Relaxed structures: R-3m LiPb(10-11) on Fm-3m TaN(100)

4 cells of LiPb(10-11) on 5 of TaN(100), with [01-1-1] along [01-3]; the film is strained by −1.3% and −1.6% in the plane and +2.2% along its normal. The learned potential PET-MAD placed the film on the substrate, for up to three pairs of terminations. DFT then relaxed up to 6 Å on each side of the interface, with the rest of the substrate held and the rest of the film rigid, and the same atoms of each slab alone.

The interface (16 Li, 30 N, 16 Pb and 30 Ta atoms), relaxed in r2SCAN+rVV10:
92
Lattice="3.1032 6.2063 0 -6.2063 3.1032 0 0 0 40.32" pbc="T T F"
N -3.381 3.003 7.315
N -0.277 3.003 7.315
N -3.381 6.106 7.315
N -0.277 6.106 7.315
N 2.826 6.106 7.315
Ta -1.831 1.448 7.676
Ta -4.934 4.551 7.676
Ta -1.831 4.551 7.676
Ta 1.272 4.551 7.676
Ta -1.831 7.654 7.676
Ta -3.341 3.025 9.601
Ta -0.238 3.025 9.601
Ta -3.341 6.128 9.601
Ta -0.238 6.128 9.601
Ta 2.865 6.128 9.601
N -1.789 1.476 9.852
N -4.892 4.58 9.852
N -1.789 4.58 9.852
N 1.314 4.58 9.852
N -1.789 7.683 9.852
N -3.404 3.011 11.856
N -0.301 3.011 11.856
N -3.404 6.114 11.856
N -0.301 6.114 11.856
N 2.802 6.114 11.856
Ta -1.844 1.462 12.067
Ta -4.947 4.565 12.067
Ta -1.844 4.565 12.067
Ta 1.259 4.565 12.067
Ta -1.844 7.668 12.067
Ta 0.017 0.09 14.044
Ta -3.079 3.197 14.045
Ta 0.015 3.205 14.041
Ta -3.081 6.306 14.044
Ta 0.018 6.304 14.049
N -1.553 1.637 14.408
N -4.653 4.747 14.351
N -1.555 4.743 14.398
N 1.549 4.738 14.401
N -1.555 7.846 14.41
N -0.084 0.051 16.313
N -3.188 3.153 16.323
N -0.051 3.16 16.315
N -3.165 6.224 16.33
N -0.064 6.25 16.346
Ta -4.753 4.686 16.545
Ta -1.635 1.601 16.612
Ta -1.609 4.686 16.611
Ta 1.488 4.701 16.611
Ta -1.629 7.787 16.613
Ta -0.127 3.088 18.534
Ta -3.104 3.159 18.538
Ta -3.186 6.323 18.537
Ta -3.101 9.302 18.537
Ta -0.05 6.249 18.591
N -4.684 4.707 18.775
N -1.63 4.729 18.931
N 1.459 4.674 18.936
N -1.576 1.545 18.97
N -1.566 7.823 18.971
Li -1.235 1.145 20.907
Li 1.082 4.315 20.869
Li -1.988 5.069 20.875
Li -1.203 8.172 20.919
Pb -4.742 4.672 22.441
Pb -1.641 3.114 22.696
Pb -0.081 6.21 22.695
Pb -3.183 7.749 22.699
Li -0.823 0.811 24.464
Li -3.999 2.368 24.468
Li 0.719 3.847 24.469
Li -2.448 5.399 24.474
Pb -1.639 3.104 26.317
Pb -4.742 4.655 26.317
Pb -0.087 6.207 26.317
Pb -3.19 7.758 26.317
Li -0.857 0.778 28.116
Li -3.96 2.33 28.116
Li 0.695 3.882 28.116
Li -2.408 5.433 28.116
Pb -1.633 3.108 29.882
Pb -4.736 4.66 29.882
Pb -0.082 6.212 29.882
Pb -3.185 7.763 29.882
Li -0.858 0.783 31.518
Li -3.961 2.335 31.518
Li 0.693 3.886 31.518
Li -2.41 5.438 31.518
Pb -1.64 3.11 33.297
Pb -4.744 4.662 33.297
Pb -0.089 6.213 33.297
Pb -3.192 7.765 33.297

The strained slab of R-3m LiPb(10-11) alone (16 Li and 16 Pb atoms), relaxed in r2SCAN+rVV10:
32
Lattice="3.1032 6.2063 0 -6.2063 3.1032 0 0 0 25.6" pbc="T T F"
Li -1.11 0.598 6.625
Li -4.214 2.149 6.625
Li 0.441 3.701 6.625
Li -2.662 5.252 6.625
Pb -1.886 2.925 8.191
Pb -4.989 4.476 8.191
Pb -0.335 6.028 8.191
Pb -3.438 7.579 8.191
Li -1.109 0.596 10.044
Li -4.213 2.147 10.044
Li 0.442 3.699 10.044
Li -2.661 5.251 10.044
Pb -1.884 2.922 11.86
Pb -4.987 4.474 11.86
Pb -0.333 6.025 11.86
Pb -3.436 7.577 11.86
Li -1.102 0.597 13.659
Li -4.205 2.148 13.659
Li 0.449 3.7 13.659
Li -2.654 5.251 13.659
Pb -1.879 2.927 15.425
Pb -4.982 4.478 15.425
Pb -0.327 6.03 15.425
Pb -3.43 7.582 15.425
Li -1.104 0.602 17.062
Li -4.207 2.153 17.062
Li 0.448 3.705 17.062
Li -2.655 5.256 17.062
Pb -1.886 2.928 18.84
Pb -4.989 4.48 18.84
Pb -0.334 6.032 18.84
Pb -3.437 7.583 18.84

The interface (16 Li, 30 N, 16 Pb and 30 Ta atoms), relaxed in r2SCAN+rVV10:
92
Lattice="3.1032 6.2063 0 -6.2063 3.1032 0 0 0 40.32" pbc="T T F"
N -3.381 3.003 6.922
N -0.277 3.003 6.922
N -3.381 6.106 6.922
N -0.277 6.106 6.922
N 2.826 6.106 6.922
Ta -1.831 1.448 7.283
Ta -4.934 4.551 7.283
Ta -1.831 4.551 7.283
Ta 1.272 4.551 7.283
Ta -1.831 7.654 7.283
Ta -3.341 3.025 9.209
Ta -0.238 3.025 9.209
Ta -3.341 6.128 9.209
Ta -0.238 6.128 9.209
Ta 2.865 6.128 9.209
N -1.789 1.476 9.46
N -4.892 4.58 9.46
N -1.789 4.58 9.46
N 1.314 4.58 9.46
N -1.789 7.683 9.46
N -3.404 3.011 11.463
N -0.301 3.011 11.463
N -3.404 6.114 11.463
N -0.301 6.114 11.463
N 2.802 6.114 11.463
Ta -1.844 1.462 11.675
Ta -4.947 4.565 11.675
Ta -1.844 4.565 11.675
Ta 1.259 4.565 11.675
Ta -1.844 7.668 11.675
Ta 0.024 0.103 13.661
Ta -3.079 3.197 13.664
Ta 0.015 3.202 13.659
Ta -3.074 6.304 13.654
Ta 0.018 6.308 13.664
N -1.548 1.639 13.986
N -1.552 4.746 14.005
N 1.556 4.744 13.968
N -4.651 4.753 13.973
N -1.549 7.853 13.988
N -0.108 3.134 15.906
N -3.214 3.155 15.922
N -0.055 6.223 15.923
N 3.026 6.242 15.948
N -3.168 6.25 15.905
Ta -1.652 1.584 16.201
Ta 1.465 4.644 16.183
Ta -4.767 4.719 16.183
Ta -1.652 4.676 16.21
Ta -1.633 7.773 16.204
Ta -3.097 3.085 18.195
Ta -0.031 3.194 18.192
Ta -3.17 6.182 18.177
Ta 3.046 6.233 18.244
Ta -0.115 6.301 18.199
N -1.558 1.577 18.442
N -4.697 4.648 18.411
N 1.497 4.727 18.408
N -1.6 4.693 18.539
N -1.65 7.804 18.457
Pb -1.726 4.549 21.141
Pb 1.359 2.997 21.174
Pb 2.924 6.113 21.238
Pb -0.191 7.692 21.194
Li 0.662 5.358 22.942
Li -2.528 6.946 22.919
Li -0.939 2.162 22.986
Li -4.124 3.779 22.965
Pb 1.379 3.02 24.738
Pb -0.182 7.661 24.74
Pb -1.727 4.57 24.772
Pb 2.931 6.105 24.782
Li -0.954 2.235 26.553
Li -4.057 3.787 26.553
Li 0.598 5.338 26.553
Li -2.506 6.89 26.553
Pb 1.38 3.013 28.352
Pb -1.724 4.564 28.352
Pb 2.931 6.116 28.352
Pb -0.172 7.668 28.352
Li -0.94 2.243 30.144
Li -4.043 3.795 30.144
Li 0.611 5.346 30.144
Li -2.492 6.898 30.144
Pb 1.384 3.021 31.935
Pb -1.719 4.573 31.935
Pb 2.936 6.124 31.935
Pb -0.167 7.676 31.935
Li -0.942 2.244 33.476
Li -4.045 3.796 33.476
Li 0.609 5.347 33.476
Li -2.494 6.899 33.476

The strained slab of R-3m LiPb(10-11) alone (16 Li and 16 Pb atoms), relaxed in r2SCAN+rVV10:
32
Lattice="3.1032 6.2063 0 -6.2063 3.1032 0 0 0 25.6" pbc="T T F"
Pb 1.342 3.021 6.665
Pb -1.761 4.572 6.665
Pb 2.894 6.124 6.665
Pb -0.209 7.676 6.665
Li -0.984 2.244 8.339
Li -4.087 3.796 8.339
Li 0.568 5.348 8.339
Li -2.535 6.899 8.339
Pb 1.347 3.018 10.137
Pb -1.756 4.57 10.137
Pb 2.899 6.122 10.137
Pb -0.204 7.673 10.137
Li -0.98 2.243 11.928
Li -4.083 3.794 11.928
Li 0.571 5.346 11.928
Li -2.532 6.898 11.928
Pb 1.353 3.021 13.727
Pb -1.75 4.572 13.727
Pb 2.905 6.124 13.727
Pb -0.198 7.675 13.727
Li -0.966 2.251 15.519
Li -4.069 3.802 15.519
Li 0.585 5.354 15.519
Li -2.518 6.906 15.519
Pb 1.358 3.029 17.31
Pb -1.745 4.58 17.31
Pb 2.91 6.132 17.31
Pb -0.193 7.684 17.31
Li -0.968 2.252 18.85
Li -4.071 3.803 18.85
Li 0.583 5.355 18.85
Li -2.52 6.906 18.85
